Relaxed structures from a DFT study of an O vacancy in a stack of amorphous Al2O3 between Ru(0001) electrodes

They can include metastable forms and reference structures, such as a clean host or a free molecule. Learned potentials proposed many of the starting structures, and made any amorphous part.

A periodic cell (Al56O83Ru75), relaxed in HSE06:
214
Lattice="9.7515 0 0 0.3751 9.7442 0 0.039 -0.5959 27.3026" pbc="T T T"
Ru 9.308 4.202 0.045
Ru 4.725 5.47 0.032
Ru 7.489 6.226 0.021
Ru 2.918 7.505 0.031
Ru 8.179 8.841 0.035
Ru 3.294 0.382 0.07
Ru 5.944 0.975 0.098
Ru 8.527 1.65 0.056
Ru 1.429 2.301 0.094
Ru 3.96 2.9 0.061
Ru 2.119 4.957 0.097
Ru 0.304 6.771 0.067
Ru 5.47 8.192 0.051
Ru 6.295 5.121 2.041
Ru 7.423 0.554 2.086
Ru 0.275 1.2 2.077
Ru 2.919 1.869 2.137
Ru 5.529 2.54 2.092
Ru 8.156 3.161 2.062
Ru 1.003 3.803 2.148
Ru 3.659 4.447 2.111
Ru 8.918 5.756 2.093
Ru 1.787 6.431 2.08
Ru 4.401 7.042 2.07
Ru 7.041 7.71 2.057
Ru 9.669 8.35 2.084
Ru 2.526 9.018 2.066
Ru 5.157 9.652 2.073
Ru 3.275 0.347 4.202
Ru 5.927 1.02 4.206
Ru 8.553 1.652 4.204
Ru 1.427 2.285 4.238
Ru 4.053 2.946 4.214
Ru 6.667 3.603 4.191
Ru 9.273 4.252 4.219
Ru 2.164 4.896 4.212
Ru 4.807 5.56 4.202
Ru 7.414 6.2 4.215
Ru 10.02 6.845 4.206
Ru 2.93 7.514 4.185
Ru 5.544 8.137 4.198
Ru 8.175 8.796 4.202
Ru 1.042 9.45 4.22
Ru 4.783 -0.081 6.277
Ru 7.41 0.583 6.327
Ru 5.576 2.516 6.323
Ru 1.026 3.812 6.349
Ru 3.665 4.471 6.322
Ru 6.297 5.097 6.314
Ru 8.926 5.76 6.337
Ru 1.776 6.423 6.293
Ru 4.415 7.052 6.337
Ru 9.676 8.352 6.341
Ru 0.279 1.222 6.358
Ru 2.918 1.853 6.366
Ru 8.171 3.164 6.36
Ru 7.031 7.692 6.355
Ru 2.531 9.021 6.352
Ru 5.845 0.942 8.341
Ru 4.048 2.98 8.327
Ru 4.786 5.57 8.344
Ru 2.896 7.442 8.337
Ru 8.201 8.775 8.337
Ru 3.33 0.321 8.368
Ru 8.57 1.586 8.404
Ru 1.44 2.288 8.399
Ru 6.638 3.608 8.378
Ru 9.32 4.301 8.403
Ru 2.204 4.917 8.36
Ru 7.446 6.203 8.377
Ru 10.026 6.838 8.376
Ru 5.505 8.184 8.365
Ru 1.047 9.441 8.358
O 4.776 -0.081 9.894
O 6.287 3.455 10.283
O 8.723 1.125 10.457
Al 2.684 4.04 10.63
Al 7.853 7.205 10.761
O 1.608 2.515 11.028
Al 9.58 2.5 11.087
O 8.966 4.196 11.103
O 7.336 8.8 11.311
Al 7.152 4.453 11.366
Al 5.303 -0.058 11.604
O 6.639 6.144 11.657
Al 7.934 0.483 11.926
O 3.999 3.65 11.852
O 1.893 5.055 11.955
O 9.128 6.793 12.128
Al 9.93 5.229 12.195
O 6.376 1.235 12.268
O 4.001 1.101 12.45
Al 2.408 1.842 12.456
Al 5.358 2.66 12.675
O 9.182 1.991 12.773
O 4.99 8.49 12.756
O 6.932 3.668 12.941
Al 5.748 6.892 13.01
O 1.7 0.399 13.207
Al 3.162 4.589 13.217
O 9.067 9.28 13.266
O 4.341 5.966 13.451
Al 3.379 -0.246 13.699
Al 8.794 7.616 13.702
O 2.416 2.949 13.805
O 9.491 4.548 13.809
Al 9.794 0.709 14.008
Al 8.226 3.228 14.151
O 7.094 7.275 14.236
O 4.876 3.209 14.351
O 2.417 5.273 14.726
O 10.054 7.064 14.869
O 3.401 8.211 14.951
O 8.577 1.687 15.093
Al 0.715 5.297 15.096
O 3.796 0.742 15.227
Al 3.405 2.495 15.25
Al 3.683 6.445 15.173
O 0.625 -0.08 15.548
O 7.37 4.058 15.718
Al 5.578 4.187 15.702
O 5.32 5.966 15.792
Al 6.692 7.405 16.03
Al 1.243 7.975 16.114
O 1.977 2.352 16.442
Al 3.955 9.189 16.43
Al 7.793 0.818 16.505
O 7.984 8.769 16.45
O 4.14 3.512 16.648
O 9.942 4.828 16.616
O 2.582 6.842 16.718
Al 0.976 1.011 16.888
O 6.349 1.635 16.931
O 5.383 8.322 16.999
Al 8.32 4.735 17.115
O 7.614 6.427 17.299
O 2.204 -0.163 17.606
O 9.158 1.262 17.742
O 0.511 8.096 17.722
Al 2.758 3.119 17.837
Al 8.565 7.8 18.114
Al 5.622 2.451 18.231
Al 2.972 6.288 18.322
O 4.694 6.277 18.529
Al 5.791 7.674 18.71
O 3.906 2.023 18.757
O 8.599 4.014 18.775
O 2.601 4.654 18.813
O 1.272 2.614 19.007
Al 1.575 8.789 19.038
O 7.283 8.644 19.065
Al 9.26 2.348 19.192
Al 5.54 4.887 19.176
O 2.545 7.41 19.591
O 6.47 1.732 19.727
O 9.09 6.843 19.714
O 4.956 8.753 19.838
O 6.706 6.039 19.934
O 10 9.195 20.126
Al 1.709 3.911 20.155
Al 8.463 5.254 20.197
Al 6.072 0.024 20.312
Al 3.356 1.417 20.31
O 2.189 0.111 20.454
O 5.118 4.39 20.863
Al 3.593 8.122 20.885
O 9.38 1.878 21.006
Al 6.205 3.02 20.964
Al 8.819 8.083 21.019
O 0.55 4.765 21.141
O 2.722 2.879 21.166
O 7.745 3.926 21.167
O 4.705 0.931 21.359
Al 0.646 0.378 21.54
O 7.222 -0.421 21.594
Al 6.12 5.9 21.712
O 4.826 7.156 21.924
O 7.878 6.647 22.138
Al 8.373 2.651 22.336
O 2.573 8.032 22.362
O 9.854 8.81 22.548
O 6.488 2.415 22.584
Al 2.638 2.714 22.907
Al 0.584 4.799 22.927
O 1.642 1.257 23.01
Al 4.93 0.875 23.111
Al 7.9 -0.146 23.303
O 6.016 5.05 23.285
O 9.077 3.781 23.547
Al 4.084 7.672 23.505
O 4.194 2.413 23.623
O 2.111 4.221 23.605
O 8.634 1.413 23.67
O 0.331 6.345 23.672
Al 1.377 7.768 23.655
O 3.731 -0.282 23.799
Al 5.65 3.416 23.927
Al 8.354 6.631 23.875
O 6.246 0.238 23.988
Al 2.22 0.374 24.481
O 2.879 6.737 24.454
O 8.198 8.253 24.523
O 5.51 7.411 24.64
Al 8.544 2.694 24.987
Al 5.942 5.742 24.969
O 1.434 8.934 24.984
Al 2.841 5.085 25.081
O 6.801 3.028 25.192
O 4.593 4.588 25.182
O 7.67 5.749 25.217
Al 6.58 8.744 25.217
O 2.773 1.296 25.868
Ru 6.709 2.991 27.297
Ru 1.072 8.835 27.268

A periodic cell (Al56O84Ru75), relaxed in HSE06:
215
Lattice="9.7515 0 0 0.3751 9.7442 0 0.039 -0.5959 27.3026" pbc="T T T"
Ru 6.677 3.588 0
Ru 4.741 5.465 0.027
Ru 7.486 6.221 0.032
Ru 2.935 7.511 0.008
Ru 8.197 8.837 0.025
Ru 3.303 0.382 0.076
Ru 5.95 0.975 0.105
Ru 8.53 1.656 0.061
Ru 1.444 2.308 0.094
Ru 3.972 2.909 0.075
Ru 9.32 4.208 0.056
Ru 2.125 4.957 0.083
Ru 0.308 6.771 0.074
Ru 5.488 8.199 0.062
Ru 6.292 5.12 2.043
Ru 7.425 0.559 2.09
Ru 0.284 1.204 2.074
Ru 2.916 1.871 2.146
Ru 5.537 2.541 2.097
Ru 8.159 3.164 2.062
Ru 1.013 3.81 2.148
Ru 3.658 4.461 2.112
Ru 8.923 5.768 2.098
Ru 1.785 6.432 2.083
Ru 4.406 7.044 2.069
Ru 7.042 7.714 2.064
Ru 9.677 8.35 2.081
Ru 2.531 9.017 2.062
Ru 5.16 9.653 2.083
Ru 3.267 0.358 4.214
Ru 5.923 1.018 4.209
Ru 8.54 1.667 4.205
Ru 1.417 2.288 4.249
Ru 4.037 2.965 4.214
Ru 6.669 3.605 4.197
Ru 9.267 4.261 4.221
Ru 2.155 4.904 4.221
Ru 4.792 5.572 4.209
Ru 7.416 6.204 4.224
Ru 10.016 6.855 4.229
Ru 2.931 7.515 4.193
Ru 5.53 8.144 4.205
Ru 8.175 8.803 4.204
Ru 1.04 9.453 4.233
Ru 4.774 -0.069 6.281
Ru 7.394 0.595 6.345
Ru 5.555 2.513 6.317
Ru 3.642 4.481 6.337
Ru 6.278 5.097 6.312
Ru 1.749 6.426 6.317
Ru 9.659 8.369 6.337
Ru 0.262 1.218 6.37
Ru 2.903 1.856 6.379
Ru 8.16 3.158 6.363
Ru 1.017 3.826 6.367
Ru 8.912 5.768 6.353
Ru 4.403 7.064 6.354
Ru 7.021 7.701 6.366
Ru 2.515 9.025 6.366
Ru 4.016 3.001 8.333
Ru 6.621 3.628 8.347
Ru 8.146 8.785 8.349
Ru 3.297 0.331 8.393
Ru 5.829 0.942 8.36
Ru 8.536 1.594 8.408
Ru 1.435 2.262 8.409
Ru 9.281 4.289 8.424
Ru 2.151 4.938 8.38
Ru 4.788 5.557 8.36
Ru 7.388 6.243 8.364
Ru 2.85 7.469 8.352
Ru 5.506 8.204 8.387
Ru 1.067 9.452 8.378
Ru 10.031 6.81 8.474
O 4.723 -0.059 9.921
O 6.341 3.757 10.196
O 8.665 1.314 10.442
Al 2.816 3.889 10.593
Al 7.807 7.349 10.747
O 9.01 4.295 10.912
O 1.604 2.499 11.039
Al 0.461 5.741 10.955
Al 9.581 2.615 11.203
O 7.289 8.935 11.261
Al 7.226 4.559 11.439
O 6.658 6.246 11.633
Al 5.222 0.001 11.696
O 1.978 5.136 11.651
O 4.056 3.658 11.875
O 9.194 6.892 11.904
Al 7.901 0.594 11.951
O 6.306 1.306 12.297
O 3.921 1.086 12.541
Al 2.354 1.852 12.518
O 9.091 1.972 12.772
Al 5.321 2.709 12.851
O 6.872 3.708 12.916
O 4.989 8.532 12.889
Al 5.742 6.916 13.031
Al 3.062 4.73 13.091
O 9.037 9.268 13.222
O 1.61 0.505 13.338
O 4.353 5.954 13.422
Al 8.844 7.559 13.586
O 2.424 3.088 13.726
O 9.37 4.458 13.841
Al 3.253 -0.248 13.873
Al 9.692 0.709 14.079
Al 8.146 3.271 14.167
O 7.14 7.237 14.172
O 2.288 5.425 14.538
O 4.911 3.147 14.563
O 2.956 8.132 14.761
Al 0.606 5.306 14.918
O 9.971 7.06 14.863
O 8.369 1.641 15.043
Al 3.598 6.5 15.13
Al 3.22 2.628 15.262
O 3.732 0.832 15.351
O 0.444 -0.07 15.642
O 7.368 4.083 15.631
O 5.291 6.088 15.766
Al 5.498 4.271 15.875
Al 1.419 7.996 15.934
Al 6.694 7.346 15.953
O 1.64 2.357 16.234
Al 7.776 0.692 16.432
O 7.931 8.672 16.432
O 3.535 3.883 16.519
O 0.33 4.716 16.602
O 2.623 6.787 16.71
Al 4.551 0.426 16.852
O 6.152 1.297 16.903
O 5.365 8.454 16.933
Al 0.873 1.008 16.994
Al 8.309 4.661 17.026
O 7.625 6.331 17.246
Al 1.8 3.785 17.293
O 5.96 3.961 17.626
O 0.499 7.893 17.632
O 8.952 1.222 17.726
O 1.944 0.05 17.952
Al 8.548 7.693 18.01
Al 5.756 2.338 18.322
Al 3.019 6.314 18.308
O 4.239 1.379 18.447
O 4.764 6.32 18.606
Al 5.625 7.865 18.568
O 8.442 4.004 18.713
O 0.967 2.755 18.81
O 2.35 4.784 18.765
Al 1.476 8.637 18.912
O 7.246 8.504 18.996
Al 5.663 4.919 19.063
Al 8.981 2.245 19.224
O 6.963 1.601 19.582
O 2.618 7.451 19.582
O 9.007 6.755 19.786
O 5.187 3.453 19.886
O 4.995 8.821 19.885
Al 1.635 3.814 20.037
Al 3.534 1.288 20.088
Al 6.261 -0.067 20.24
Al 8.477 5.095 20.197
O 10.139 9.08 20.196
O 6.67 5.719 20.252
O 2.418 0.12 20.768
Al 6.315 2.685 20.942
O 2.766 2.786 20.945
Al 3.584 8.18 20.913
O 9.472 1.769 21.043
O 7.826 3.681 21.118
O 0.533 4.677 21.141
Al 8.977 8.009 21.087
O 5.035 1.106 21.183
Al 0.775 0.35 21.557
O 7.726 9.26 21.565
Al 6.323 6.211 21.909
O 4.923 7.281 21.954
O 7.985 6.736 22.334
Al 8.498 2.574 22.37
O 2.609 7.859 22.409
O 9.943 8.774 22.623
O 6.561 2.379 22.652
Al 2.685 2.712 22.72
Al 0.625 4.782 22.918
Al 5.045 0.903 23.001
O 1.645 1.33 23.041
O 5.968 5.047 23.191
Al 7.993 -0.194 23.332
O 4.232 2.421 23.477
O 2.208 4.231 23.484
Al 4.113 7.702 23.527
O 9.135 3.754 23.567
O 3.769 -0.226 23.675
O 8.676 1.374 23.74
Al 1.452 7.746 23.732
O 0.422 6.301 23.775
O 6.292 0.138 23.89
Al 5.675 3.411 23.907
Al 8.483 6.666 24.053
Al 2.289 0.443 24.454
O 2.965 6.748 24.581
O 5.569 7.42 24.611
O 8.29 8.285 24.685
Al 5.938 5.739 24.942
Al 8.562 2.694 25.009
O 1.545 8.969 25.002
Al 2.87 5.036 25.05
O 6.813 3.033 25.192
O 4.629 4.552 25.154
O 7.655 5.702 25.219
Al 6.594 8.777 25.232
O 2.84 1.299 25.883
Ru 1.1 8.848 27.277
